Relaxed crystal structures

ErZnAsO (P4/nmm), relaxed in r2SCAN:
{"group": "P4/nmm", "origin": 2, "cell": {"a": 3.901, "c": 8.821}, "sites": [["Er", "2c", 0.25, 0.25, 0.3799], ["Zn", "2a", 0.75, 0.25, 0], ["As", "2c", 0.25, 0.25, 0.817], ["O", "2b", 0.75, 0.25, 0.5]]}

LiSr2GaAs2F2 (P-4m2), relaxed in r2SCAN:
{"group": "P-4m2", "cell": {"a": 4.092, "c": 9.155}, "sites": [["Sr", "2g", 0, 0.5, 0.3471], ["Ga", "1a", 0, 0, 0], ["Li", "1b", 0.5, 0.5, 0], ["As", "2g", 0, 0.5, 0.8334], ["F", "1c", 0.5, 0.5, 0.5], ["F", "1d", 0, 0, 0.5]]}
